Relaxed point defects in Mg2GeO4 (Pnma)

Each is one defect in a periodic cell, named by the atoms that it adds and removes. Nearby atoms may have rearranged, and its site needn't be the most stable one. Unless it was free, the lattice is the bulk crystal's, which may come from another functional.

Ge in place of one Mg atom (Ge17Mg31O64, charge +2), relaxed in r2SCAN:
112
Lattice="0 -6.0233 -9.8262 0 6.0233 -9.8262 10.2929 -6.0233 0" pbc="T T T"
Ge 0.983 -1.483 -17.475
Mg 5.151 -3.014 -17.204
Ge 9.321 -4.52 -16.905
O 6.086 -1.494 -16.19
O 0.724 1.502 -16.112
O 8.657 -5.908 -16.033
O 8.659 -3.131 -16.033
O 3.297 0.216 -15.988
O 5.79 -4.52 -15.877
O 3.458 -3.129 -15.902
O 0.951 -1.495 -15.737
Ge 4.187 -4.52 -15.051
Mg 10.28 -6.054 -14.691
Mg 7.458 -4.519 -14.688
Mg 10.28 -2.987 -14.69
Mg 2.806 -1.567 -14.745
Ge 6.133 -1.505 -14.439
O 9.367 -4.521 -13.725
O 6.842 -6.143 -13.584
O 6.841 -2.897 -13.585
O 4.511 -1.475 -13.649
O 9.67 -7.545 -13.391
O 1.7 -2.902 -13.446
O 1.701 -0.13 -13.431
O 4.201 -4.52 -13.298
Ge 0.983 -1.522 -12.572
Mg 5.135 -6.029 -12.289
Mg 2.287 -4.521 -12.338
Mg 5.135 -3.01 -12.289
Mg 5.163 -0.001 -12.292
Mg 2.304 1.503 -12.31
Mg 7.979 -7.529 -12.247
Mg 7.979 -1.512 -12.247
Ge 9.329 -4.521 -11.969
O 6.084 -7.524 -11.278
O 6.084 -1.516 -11.278
O 0.606 -4.521 -11.164
O 8.576 -9.155 -11.129
O 8.603 -5.912 -11.123
O 8.605 -3.128 -11.123
O 8.575 0.115 -11.128
O 0.64 1.503 -11.141
O 3.411 -5.918 -10.98
O 3.413 -3.121 -10.98
O 3.459 0.124 -11.011
O 5.785 1.503 -10.975
O 3.461 2.885 -11.012
O 5.734 -4.52 -10.909
O 0.97 -1.536 -10.815
O 0.969 4.543 -10.815
Ge 4.187 1.504 -10.15
Ge 4.112 -4.52 -10.148
Mg 10.245 -9.046 -9.865
Mg 2.88 -7.585 -9.908
Mg 2.881 -1.453 -9.909
Mg 7.473 -4.52 -9.805
Mg 0.014 -0.013 -9.83
Mg 7.445 1.503 -9.803
Mg 0.014 3.019 -9.828
Ge 6.136 -7.526 -9.531
Ge 6.135 -1.515 -9.53
O 9.35 -10.543 -8.817
O 9.382 -4.521 -8.816
O 6.855 -8.911 -8.67
O 4.524 -7.508 -8.708
O 6.845 -6.126 -8.674
O 6.842 -2.915 -8.672
O 4.524 -1.531 -8.707
O 6.856 -0.129 -8.67
O 9.706 -7.576 -8.502
O 9.704 -1.463 -8.501
O 1.753 -0.205 -8.527
O 1.753 3.21 -8.526
O 1.698 -5.977 -8.385
O 4.043 -4.52 -8.351
O 1.696 -3.066 -8.386
O 4.201 1.504 -8.4
Ge 0.984 -1.536 -7.648
Mg 5.185 -6.032 -7.407
Mg 5.181 -3.005 -7.404
Mg 5.152 0 -7.379
Mg 2.331 1.503 -7.402
Mg 7.99 -7.534 -7.342
Ge 2.304 -4.521 -7.337
Mg 7.989 -1.506 -7.341
Ge 9.323 -4.52 -7.068
O 6.084 -1.521 -6.363
O 0.64 1.502 -6.256
O 8.597 -5.914 -6.226
O 3.299 -3.233 -6.162
O 8.598 -3.126 -6.226
O 5.722 -4.521 -6.067
O 3.457 0.114 -6.075
O 0.951 -1.523 -5.91
Ge 4.158 -4.521 -5.213
Mg 10.288 -6.02 -4.909
Mg 7.465 -4.52 -4.887
Mg 10.288 -3.022 -4.908
Mg 2.805 -1.448 -4.919
Ge 6.132 -1.51 -4.612
O 9.34 -4.521 -3.911
O 6.843 -6.13 -3.77
O 6.841 -2.91 -3.771
O 4.51 -1.54 -3.822
O 9.67 -7.519 -3.565
O 1.699 -2.888 -3.605
O 1.701 -0.116 -3.62
O 4.184 -4.52 -3.489
Ge 0.983 -1.494 -2.745
Mg 5.162 -3.016 -2.467
Ge 9.29 -4.521 -2.165
Mg 10.244 -6.018 -0.038

Ge in place of one Mg atom (Ge17Mg31O64), loosely relaxed in r2SCAN:
112
Lattice="0 -6.0233 -9.8262 0 6.0233 -9.8262 10.2929 -6.0233 0" pbc="T T T"
Ge 0.954 -1.553 -17.516
Mg 5.148 -3.014 -17.195
Ge 9.218 -4.52 -16.899
O 6.118 -1.527 -16.182
O 8.549 -5.923 -16.041
O 8.549 -3.116 -16.041
O 0.52 1.503 -16.048
O 5.768 -4.52 -15.868
O 3.441 -3.13 -15.9
O 0.951 -1.494 -15.769
O 3.63 0.016 -15.792
Ge 4.163 -4.52 -15.05
Mg 10.252 -6.038 -14.742
Mg 7.431 -4.521 -14.687
Mg 10.251 -3.002 -14.742
Mg 2.853 -1.525 -14.749
Ge 6.119 -1.507 -14.433
O 9.327 -4.521 -13.732
O 6.856 -6.148 -13.581
O 6.855 -2.893 -13.582
O 4.529 -1.535 -13.581
O 1.689 -0.115 -13.459
O 9.66 -7.54 -13.425
O 1.7 -2.898 -13.443
O 4.201 -4.521 -13.302
Ge 0.972 -1.502 -12.603
Mg 7.976 -7.53 -12.258
Mg 5.168 -6.024 -12.292
Mg 2.32 -4.52 -12.308
Mg 5.168 -3.016 -12.294
Mg 7.975 -1.51 -12.259
Mg 5.148 -0.006 -12.281
Mg 2.318 1.503 -12.341
Ge 9.31 -4.52 -11.983
O 6.1 -7.535 -11.266
O 6.1 -1.505 -11.266
O 0.624 -4.521 -11.152
O 0.629 1.503 -11.173
O 8.588 -9.153 -11.136
O 8.6 -5.915 -11.132
O 8.601 -3.124 -11.133
O 8.587 0.114 -11.136
O 3.467 -5.907 -10.985
O 5.82 -4.52 -11.011
O 3.47 -3.133 -10.986
O 3.443 0.112 -10.99
O 5.769 1.503 -10.958
O 3.444 2.895 -10.99
O 0.94 -1.502 -10.856
O 0.94 4.508 -10.857
Ge 4.23 -4.52 -10.164
Ge 4.163 1.503 -10.139
Mg 2.847 -7.534 -9.879
Mg 2.847 -1.506 -9.879
Mg 10.261 -9.021 -9.847
Mg 10.292 -6.015 -9.848
Mg 7.462 -4.52 -9.792
Mg 10.291 -3.024 -9.848
Mg 10.26 -0.021 -9.848
Mg 7.444 1.503 -9.809
Ge 6.132 -7.542 -9.519
Ge 6.132 -1.498 -9.519
O 9.34 -10.544 -8.818
O 9.349 -4.52 -8.817
O 6.844 -8.939 -8.672
O 4.527 -7.532 -8.697
O 6.884 -6.164 -8.674
O 6.882 -2.876 -8.673
O 4.527 -1.506 -8.697
O 6.845 -0.102 -8.672
O 1.665 -6.205 -8.596
O 1.665 -2.835 -8.596
O 9.648 -7.516 -8.511
O 9.647 -1.524 -8.51
O 1.691 -0.089 -8.541
O 1.689 3.095 -8.541
O 4.408 -4.52 -8.437
O 4.199 1.504 -8.389
Ge 0.954 -1.463 -7.69
Mg 5.205 -6.03 -7.361
Ge 2.244 -4.519 -7.42
Mg 5.205 -3.01 -7.361
Mg 5.147 -0.002 -7.369
Mg 2.322 1.503 -7.405
Mg 7.976 -7.517 -7.339
Mg 7.975 -1.522 -7.339
Ge 9.325 -4.52 -7.068
O 6.116 -1.489 -6.356
O 8.616 -5.914 -6.213
O 8.618 -3.126 -6.214
O 0.639 1.503 -6.243
O 5.847 -4.52 -6.058
O 3.44 0.114 -6.074
O 3.63 -3.033 -5.965
O 0.951 -1.522 -5.942
Ge 4.25 -4.52 -5.213
Mg 7.48 -4.52 -4.872
Mg 2.852 -1.491 -4.922
Mg 0.012 0 -4.918
Mg 0.012 3.007 -4.918
Ge 6.118 -1.509 -4.607
O 9.358 -4.52 -3.903
O 6.844 -6.139 -3.759
O 6.842 -2.901 -3.759
O 4.529 -1.481 -3.754
O 9.659 -7.523 -3.599
O 1.687 -2.904 -3.633
O 1.701 -0.119 -3.617
O 4.22 -4.521 -3.46
Ge 0.972 -1.515 -2.778
Mg 5.147 -3.011 -2.455
Ge 9.317 -4.52 -2.155

Ge in place of one Mg atom (Ge17Mg31O64, charge +1, atomic moments summing to 0.9 μB), loosely relaxed in r2SCAN:
112
Lattice="0 -6.0233 -9.8262 0 6.0233 -9.8262 10.2929 -6.0233 0" pbc="T T T"
Ge 0.961 -1.52 -17.495
Mg 5.145 -3.013 -17.201
Ge 9.264 -4.519 -16.902
O 6.094 -1.506 -16.187
O 0.62 1.503 -16.087
O 8.598 -5.916 -16.037
O 8.599 -3.122 -16.037
O 5.775 -4.52 -15.874
O 3.445 -3.13 -15.904
O 3.447 0.111 -15.892
O 0.945 -1.497 -15.752
Ge 4.169 -4.52 -15.054
Mg 2.828 -1.539 -14.754
Mg 10.267 -6.046 -14.718
Mg 7.441 -4.52 -14.689
Mg 10.267 -2.994 -14.718
Ge 6.127 -1.506 -14.437
O 9.347 -4.521 -13.733
O 6.848 -6.146 -13.584
O 6.847 -2.895 -13.585
O 4.52 -1.503 -13.619
O 9.663 -7.542 -13.407
O 1.699 -2.901 -13.445
O 1.692 -0.123 -13.444
O 4.199 -4.521 -13.303
Ge 0.977 -1.514 -12.587
Mg 7.976 -7.53 -12.252
Mg 5.148 -6.029 -12.296
Mg 2.302 -4.52 -12.324
Mg 5.149 -3.012 -12.297
Mg 7.977 -1.51 -12.252
Mg 5.154 -0.003 -12.288
Mg 2.309 1.503 -12.326
Ge 9.319 -4.52 -11.98
O 6.089 -7.531 -11.274
O 6.09 -1.51 -11.274
O 0.611 -4.52 -11.159
O 0.633 1.503 -11.159
O 8.58 -9.155 -11.133
O 8.601 -5.913 -11.13
O 8.602 -3.128 -11.131
O 8.579 0.114 -11.131
O 3.441 -5.913 -10.988
O 5.781 -4.521 -10.971
O 3.443 -3.126 -10.988
O 3.448 0.118 -11
O 5.773 1.503 -10.966
O 3.45 2.891 -11.001
O 0.955 -1.523 -10.834
O 0.955 4.53 -10.833
Ge 4.177 -4.519 -10.163
Ge 4.171 1.504 -10.145
Mg 10.248 -9.034 -9.855
Mg 2.86 -7.556 -9.893
Mg 2.861 -1.481 -9.894
Mg 10.251 -0.004 -9.853
Mg 7.468 -4.52 -9.804
Mg 0.005 -0.002 -9.841
Mg 7.441 1.503 -9.807
Mg 0.004 3.009 -9.841
Ge 6.127 -7.531 -9.526
Ge 6.127 -1.508 -9.526
O 9.336 -10.543 -8.818
O 9.363 -4.521 -8.819
O 6.847 -8.92 -8.671
O 4.52 -7.522 -8.703
O 6.851 -6.138 -8.677
O 6.849 -2.902 -8.676
O 4.52 -1.515 -8.703
O 6.849 -0.119 -8.672
O 9.67 -7.541 -8.509
O 1.672 -6.088 -8.492
O 1.671 -2.954 -8.489
O 9.67 -1.499 -8.508
O 1.72 -0.149 -8.537
O 1.718 3.154 -8.536
O 4.202 -4.519 -8.398
O 4.198 1.504 -8.395
Ge 0.961 -1.496 -7.669
Mg 5.18 -6.03 -7.384
Ge 2.261 -4.519 -7.391
Mg 5.18 -3.008 -7.384
Mg 5.145 -0.002 -7.375
Mg 2.322 1.503 -7.408
Mg 7.976 -7.524 -7.342
Mg 7.977 -1.515 -7.342
Ge 9.318 -4.52 -7.07
O 6.094 -1.508 -6.361
O 0.634 1.503 -6.254
O 8.6 -5.912 -6.221
O 8.601 -3.126 -6.221
O 5.777 -4.52 -6.061
O 3.447 -3.128 -6.067
O 3.444 0.114 -6.078
O 0.944 -1.518 -5.926
Ge 4.194 -4.52 -5.214
Mg 7.467 -4.52 -4.883
Mg 2.828 -1.477 -4.928
Mg 0 0.003 -4.913
Mg 0.001 3.003 -4.912
Ge 6.127 -1.511 -4.611
O 9.346 -4.521 -3.908
O 6.844 -6.135 -3.765
O 6.842 -2.906 -3.765
O 4.519 -1.513 -3.794
O 9.664 -7.521 -3.581
O 1.689 -2.895 -3.617
O 1.7 -0.117 -3.619
O 4.201 -4.521 -3.474
Ge 0.977 -1.502 -2.76
Mg 5.153 -3.014 -2.463
Ge 9.3 -4.521 -2.161

Ge in place of one Mg atom (Ge17Mg31O64, charge +2), relaxed in HSE06:
112
Lattice="0 -6.0233 -9.8262 0 6.0233 -9.8262 10.2929 -6.0233 0" pbc="T T T"
Ge 0.985 -1.477 -17.477
Mg 5.152 -3.015 -17.205
Ge 9.328 -4.521 -16.903
O 6.084 -1.494 -16.179
O 0.725 1.502 -16.116
O 8.666 -5.905 -16.038
O 8.668 -3.135 -16.038
O 3.293 0.221 -15.986
O 5.788 -4.52 -15.874
O 3.461 -3.132 -15.896
O 0.951 -1.496 -15.744
Ge 4.189 -4.519 -15.056
Mg 10.281 -6.056 -14.687
Mg 7.46 -4.52 -14.689
Mg 10.282 -2.985 -14.687
Mg 2.802 -1.572 -14.742
Ge 6.128 -1.506 -14.434
O 9.369 -4.52 -13.714
O 4.512 -1.476 -13.652
O 6.839 -6.145 -13.591
O 6.838 -2.895 -13.591
O 9.673 -7.547 -13.386
O 1.696 -2.901 -13.438
O 1.697 -0.135 -13.423
O 4.202 -4.52 -13.308
Ge 0.981 -1.524 -12.575
Mg 5.136 -6.028 -12.288
Mg 2.29 -4.521 -12.337
Mg 5.135 -3.011 -12.288
Mg 5.164 -0.001 -12.295
Mg 2.305 1.503 -12.311
Mg 7.977 -7.528 -12.248
Mg 7.977 -1.512 -12.249
Ge 9.333 -4.52 -11.961
O 6.084 -7.524 -11.268
O 6.084 -1.515 -11.268
O 0.601 -4.52 -11.169
O 8.577 -9.157 -11.137
O 8.607 -5.909 -11.129
O 8.606 -3.132 -11.129
O 8.577 0.117 -11.136
O 0.639 1.503 -11.142
O 3.414 -5.916 -10.974
O 3.414 -3.122 -10.973
O 3.465 0.13 -11.008
O 5.782 1.504 -10.974
O 3.465 2.879 -11.008
O 5.73 -4.52 -10.902
O 0.969 -1.537 -10.824
O 0.969 4.543 -10.824
Ge 4.111 -4.519 -10.153
Ge 4.191 1.504 -10.154
Mg 10.241 -9.047 -9.867
Mg 2.883 -7.59 -9.913
Mg 2.882 -1.448 -9.913
Mg 7.475 -4.521 -9.804
Mg 0.014 -0.014 -9.828
Mg 7.446 1.503 -9.804
Mg 0.014 3.019 -9.829
Ge 6.134 -7.526 -9.525
Ge 6.134 -1.516 -9.525
O 9.351 -10.544 -8.808
O 9.385 -4.52 -8.805
O 6.853 -8.908 -8.676
O 4.527 -7.508 -8.712
O 6.841 -6.13 -8.679
O 6.841 -2.912 -8.679
O 4.527 -1.531 -8.712
O 6.853 -0.133 -8.676
O 9.711 -7.579 -8.498
O 9.713 -1.461 -8.498
O 1.753 -0.213 -8.522
O 1.752 3.219 -8.521
O 1.694 -5.971 -8.373
O 4.038 -4.52 -8.361
O 1.692 -3.071 -8.372
O 4.201 1.503 -8.41
Ge 0.985 -1.54 -7.652
Mg 5.184 -6.035 -7.407
Mg 5.182 -3.004 -7.406
Mg 5.153 -0.001 -7.379
Mg 2.334 1.503 -7.401
Mg 7.989 -7.535 -7.34
Ge 2.308 -4.521 -7.333
Mg 7.99 -1.505 -7.341
Ge 9.325 -4.52 -7.061
O 6.085 -1.522 -6.353
O 0.637 1.503 -6.261
O 8.599 -5.911 -6.232
O 3.295 -3.237 -6.16
O 8.6 -3.129 -6.232
O 5.712 -4.52 -6.067
O 3.461 0.117 -6.07
O 0.951 -1.521 -5.919
Ge 4.153 -4.52 -5.222
Mg 10.286 -6.018 -4.909
Mg 7.464 -4.52 -4.888
Mg 10.287 -3.022 -4.908
Mg 2.802 -1.443 -4.916
Ge 6.129 -1.51 -4.607
O 9.339 -4.52 -3.902
O 6.838 -6.134 -3.778
O 6.838 -2.906 -3.778
O 4.513 -1.539 -3.826
O 9.673 -7.517 -3.56
O 1.698 -2.883 -3.597
O 1.696 -0.117 -3.613
O 4.182 -4.52 -3.503
Ge 0.981 -1.494 -2.749
Mg 5.163 -3.015 -2.469
Ge 9.291 -4.52 -2.161
Mg 10.241 -6.016 -0.041

Ge in place of one Mg atom (Ge17Mg31O64, charge +1, atomic moments summing to 0.9 μB), loosely relaxed in HSE06:
112
Lattice="0 -6.0233 -9.8262 0 6.0233 -9.8262 10.2929 -6.0233 0" pbc="T T T"
Ge 0.958 -1.524 -17.5
Mg 5.145 -3.013 -17.202
Ge 9.256 -4.519 -16.899
O 6.095 -1.508 -16.176
O 0.614 1.504 -16.1
O 8.602 -5.914 -16.042
O 8.603 -3.124 -16.042
O 5.772 -4.52 -15.872
O 3.449 -3.133 -15.898
O 3.453 0.111 -15.885
O 0.945 -1.495 -15.763
Ge 4.171 -4.52 -15.058
Mg 2.829 -1.539 -14.753
Mg 10.265 -6.047 -14.717
Mg 7.441 -4.52 -14.688
Mg 10.266 -2.993 -14.716
Ge 6.124 -1.506 -14.431
O 9.348 -4.52 -13.723
O 6.845 -6.149 -13.59
O 6.845 -2.892 -13.591
O 4.523 -1.505 -13.62
O 9.667 -7.543 -13.403
O 1.696 -2.897 -13.44
O 1.686 -0.125 -13.438
O 4.199 -4.52 -13.313
Ge 0.976 -1.514 -12.592
Mg 7.974 -7.53 -12.253
Mg 5.149 -6.028 -12.296
Mg 2.304 -4.52 -12.325
Mg 5.149 -3.012 -12.296
Mg 7.974 -1.51 -12.253
Mg 5.154 -0.002 -12.29
Mg 2.312 1.503 -12.326
Ge 9.321 -4.52 -11.974
O 6.09 -7.53 -11.263
O 6.09 -1.509 -11.263
O 0.609 -4.52 -11.161
O 0.63 1.503 -11.162
O 8.582 -9.157 -11.139
O 8.605 -5.91 -11.136
O 8.605 -3.13 -11.136
O 8.583 0.117 -11.139
O 3.444 -5.909 -10.98
O 5.78 -4.52 -10.968
O 3.445 -3.13 -10.98
O 3.452 0.121 -10.995
O 5.772 1.503 -10.964
O 3.453 2.887 -10.995
O 0.955 -1.523 -10.843
O 0.955 4.529 -10.843
Ge 4.182 -4.52 -10.168
Ge 4.175 1.504 -10.151
Mg 10.246 -9.033 -9.857
Mg 2.86 -7.558 -9.895
Mg 2.861 -1.48 -9.896
Mg 10.248 -0.006 -9.856
Mg 7.469 -4.52 -9.803
Mg 0.004 -0.002 -9.841
Mg 7.442 1.503 -9.808
Mg 0.004 3.009 -9.84
Ge 6.125 -7.532 -9.52
Ge 6.126 -1.508 -9.521
O 9.338 -10.543 -8.808
O 9.365 -4.52 -8.807
O 6.845 -8.918 -8.677
O 4.522 -7.521 -8.706
O 6.846 -6.142 -8.682
O 6.846 -2.899 -8.682
O 4.523 -1.518 -8.706
O 6.845 -0.122 -8.677
O 9.673 -7.543 -8.505
O 1.664 -6.084 -8.479
O 1.664 -2.958 -8.477
O 9.673 -1.497 -8.505
O 1.718 -0.154 -8.532
O 1.718 3.159 -8.532
O 4.205 -4.519 -8.41
O 4.198 1.503 -8.406
Ge 0.959 -1.495 -7.674
Mg 5.179 -6.031 -7.381
Ge 2.262 -4.519 -7.389
Mg 5.179 -3.009 -7.381
Mg 5.145 -0.002 -7.376
Mg 2.325 1.503 -7.406
Mg 7.973 -7.523 -7.343
Mg 7.973 -1.516 -7.342
Ge 9.32 -4.519 -7.063
O 6.094 -1.508 -6.35
O 0.632 1.503 -6.258
O 8.605 -5.911 -6.228
O 8.605 -3.128 -6.227
O 5.773 -4.52 -6.057
O 3.451 -3.128 -6.06
O 3.448 0.117 -6.072
O 0.945 -1.521 -5.937
Ge 4.194 -4.52 -5.222
Mg 7.467 -4.52 -4.884
Mg 2.829 -1.477 -4.927
Mg 0.001 0.003 -4.914
Mg 0.001 3.003 -4.914
Ge 6.124 -1.512 -4.605
O 9.347 -4.52 -3.899
O 6.841 -6.138 -3.771
O 6.84 -2.903 -3.771
O 4.523 -1.511 -3.795
O 9.667 -7.52 -3.577
O 1.686 -2.893 -3.612
O 1.697 -0.121 -3.614
O 4.201 -4.52 -3.486
Ge 0.976 -1.504 -2.766
Mg 5.154 -3.014 -2.463
Ge 9.302 -4.52 -2.157

Ge in place of one Mg atom (Ge17Mg31O64), loosely relaxed in HSE06:
112
Lattice="0 -6.0233 -9.8262 0 6.0233 -9.8262 10.2929 -6.0233 0" pbc="T T T"
Ge 0.949 -1.557 -17.522
Mg 5.147 -3.013 -17.196
Ge 9.216 -4.52 -16.892
O 6.116 -1.527 -16.172
O 0.522 1.503 -16.058
O 8.55 -5.92 -16.047
O 8.55 -3.12 -16.047
O 5.762 -4.52 -15.864
O 3.444 -3.133 -15.895
O 0.951 -1.493 -15.781
O 3.631 0.023 -15.787
Ge 4.162 -4.52 -15.053
Mg 10.251 -6.037 -14.743
Mg 7.43 -4.52 -14.686
Mg 10.251 -3.004 -14.744
Mg 2.855 -1.523 -14.749
Ge 6.116 -1.505 -14.428
O 9.327 -4.52 -13.723
O 6.852 -6.152 -13.588
O 6.852 -2.888 -13.588
O 4.534 -1.536 -13.582
O 1.685 -0.116 -13.455
O 9.664 -7.539 -13.423
O 1.697 -2.894 -13.437
O 4.2 -4.52 -13.311
Ge 0.971 -1.501 -12.609
Mg 7.975 -7.529 -12.259
Mg 5.169 -6.025 -12.293
Mg 2.321 -4.521 -12.308
Mg 5.168 -3.016 -12.292
Mg 7.975 -1.51 -12.259
Mg 5.149 -0.005 -12.281
Mg 2.319 1.503 -12.34
Ge 9.311 -4.52 -11.98
O 6.101 -7.536 -11.256
O 6.101 -1.504 -11.256
O 0.62 -4.52 -11.153
O 0.624 1.503 -11.177
O 8.592 -9.156 -11.142
O 8.604 -5.911 -11.139
O 8.604 -3.129 -11.139
O 8.593 0.116 -11.142
O 3.473 -5.901 -10.977
O 5.82 -4.52 -11.011
O 3.473 -3.137 -10.977
O 3.447 0.115 -10.983
O 5.766 1.503 -10.952
O 3.447 2.892 -10.983
O 0.939 -1.501 -10.867
O 0.939 4.508 -10.867
Ge 4.237 -4.519 -10.168
Ge 4.166 1.504 -10.144
Mg 2.844 -7.533 -9.879
Mg 2.844 -1.506 -9.878
Mg 10.259 -9.017 -9.847
Mg 10.291 -6.016 -9.848
Mg 7.463 -4.52 -9.79
Mg 10.291 -3.024 -9.847
Mg 10.259 -0.022 -9.847
Mg 7.447 1.503 -9.81
Ge 6.13 -7.544 -9.513
Ge 6.13 -1.497 -9.513
O 9.342 -10.543 -8.805
O 9.35 -4.52 -8.807
O 6.842 -8.937 -8.678
O 4.529 -7.531 -8.701
O 6.878 -6.168 -8.681
O 6.879 -2.872 -8.681
O 4.529 -1.508 -8.701
O 6.842 -0.103 -8.678
O 1.66 -6.204 -8.586
O 1.66 -2.837 -8.586
O 9.648 -7.515 -8.507
O 9.648 -1.525 -8.507
O 1.686 -0.091 -8.535
O 1.686 3.097 -8.535
O 4.412 -4.519 -8.447
O 4.199 1.504 -8.399
Ge 0.95 -1.46 -7.697
Mg 5.204 -6.029 -7.359
Ge 2.252 -4.521 -7.416
Mg 5.205 -3.011 -7.359
Mg 5.146 -0.003 -7.37
Mg 2.323 1.503 -7.405
Mg 7.971 -7.516 -7.339
Mg 7.972 -1.523 -7.339
Ge 9.326 -4.519 -7.062
O 6.116 -1.489 -6.345
O 8.62 -5.911 -6.22
O 8.62 -3.128 -6.219
O 0.635 1.503 -6.248
O 5.846 -4.52 -6.053
O 3.444 0.117 -6.069
O 3.631 -3.041 -5.961
O 0.951 -1.524 -5.956
Ge 4.254 -4.521 -5.217
Mg 7.482 -4.52 -4.873
Mg 2.855 -1.494 -4.924
Mg 0.013 0 -4.92
Mg 0.013 3.006 -4.92
Ge 6.116 -1.512 -4.602
O 9.359 -4.52 -3.893
O 6.842 -6.142 -3.764
O 6.841 -2.899 -3.764
O 4.533 -1.48 -3.756
O 9.664 -7.525 -3.597
O 1.684 -2.902 -3.629
O 1.698 -0.125 -3.612
O 4.221 -4.52 -3.468
Ge 0.971 -1.517 -2.783
Mg 5.148 -3.011 -2.454
Ge 9.319 -4.519 -2.151
